Relaxed point defects in InK5Mo4O16 (C2/c)

Each is one defect in a periodic cell, named by the atoms that it adds and removes. Nearby atoms may have rearranged, and its site needn't be the most stable one. Unless it was free, the lattice is the bulk crystal's, which may come from another functional.

One O vacancy (In4K20Mo16O63), relaxed in r2SCAN:
103
Lattice="3.0623 6.0433 9.5915 -3.0623 6.0433 -9.5915 -14.6245 12.0866 -0.0045" pbc="T T T"
O -11.775 13.261 -9.331
O -4.401 7.187 -9.065
O -9.766 12.02 -7.361
In -11.4 13.475 -7.201
O -2.471 5.913 -7.137
O -5.806 8.862 -7.111
O -13.04 14.853 -7.083
In -4.13 7.443 -6.856
Mo -6.04 10.504 -6.36
Mo -13.291 16.508 -6.332
K -8.095 13.326 -5.398
K -15.308 19.33 -5.373
O -7.332 10.522 -5.163
O -10.982 13.299 -5.071
O -14.564 16.503 -5.128
K -2.357 4.3 -4.053
K -9.76 10.568 -4.083
O -5.817 13.219 -4.03
O -13.094 19.265 -3.953
Mo -4.434 7.601 -3.864
O -5.943 8.405 -3.945
O -13.362 14.299 -3.837
Mo -11.785 13.698 -3.499
O -3.198 8.642 -3.243
O -4.571 6.006 -3.077
O -1.151 6.341 -2.746
O -8.573 12.529 -2.688
O -10.908 14.971 -2.685
O -11.925 12.192 -2.513
K -6.329 10.816 -2.407
K -13.473 16.786 -2.347
O -15.113 21.348 -2.287
O -7.907 15.391 -2.177
O -8.894 8.916 -2.097
O -3.953 12.411 -2.05
O -11.157 18.573 -1.997
O -1.748 2.724 -1.875
Mo -0.794 7.607 -1.565
Mo -8.152 13.73 -1.459
Mo -7.964 7.654 -1.326
Mo -0.711 1.543 -1.107
O -6.387 8.293 -1.046
O -13.765 14.329 -0.955
K -2.712 10.397 -0.762
O -6.662 13.251 -0.701
O -13.986 19.237 -0.696
K -2.913 4.829 -0.587
K -10.257 10.895 -0.592
K -10.043 16.558 -0.625
O -5.776 4.996 -0.384
O -2.152 7.654 -0.448
O -9.447 13.706 -0.272
O -13.144 10.955 -0.198
O -5.175 10.477 0.32
O -12.501 16.488 0.376
K -4.29 13.261 0.626
K -11.692 19.326 0.649
K -4.598 7.62 0.682
O -7.959 10.933 0.721
K -11.927 13.658 0.726
O -0.654 4.861 0.812
O -8.084 15.925 0.908
O -0.905 9.93 1.028
Mo -6.525 16.594 1.202
Mo -13.942 22.603 1.37
Mo -6.471 10.483 1.503
Mo -13.784 16.499 1.577
O -3.388 5.693 2.03
O -5.583 15.348 1.973
O -10.676 11.694 2.073
O -13.053 21.291 2.111
O -6.715 8.829 2.253
O 0.619 2.781 2.372
K -1.054 7.374 2.369
K -8.355 13.433 2.386
O -9.958 18.044 2.544
O -3.635 9.13 2.608
O -2.768 11.97 2.649
O -6.056 11.712 2.702
O -11.001 15.282 2.747
O -13.341 17.755 2.745
Mo -2.847 10.398 3.514
Mo -10.103 16.548 3.545
O -8.525 15.925 3.847
O -1.25 9.868 3.904
O -1.476 4.898 4.003
O -8.74 10.948 4.017
K -4.859 13.701 4.071
K -12.132 19.703 4.082
O -3.761 10.649 5.054
O -10.88 16.97 5.121
O 0.029 7.637 5.19
O -7.284 13.727 5.164
K 0.859 4.911 5.361
K -6.505 10.895 5.424
Mo -1.28 7.627 6.362
Mo -8.547 13.734 6.382
O -1.565 9.274 7.115
In -3.184 10.671 7.123
O -8.834 15.391 7.112
O -4.736 12.226 7.233
In -10.484 16.764 7.261
O -12.146 18.159 7.49
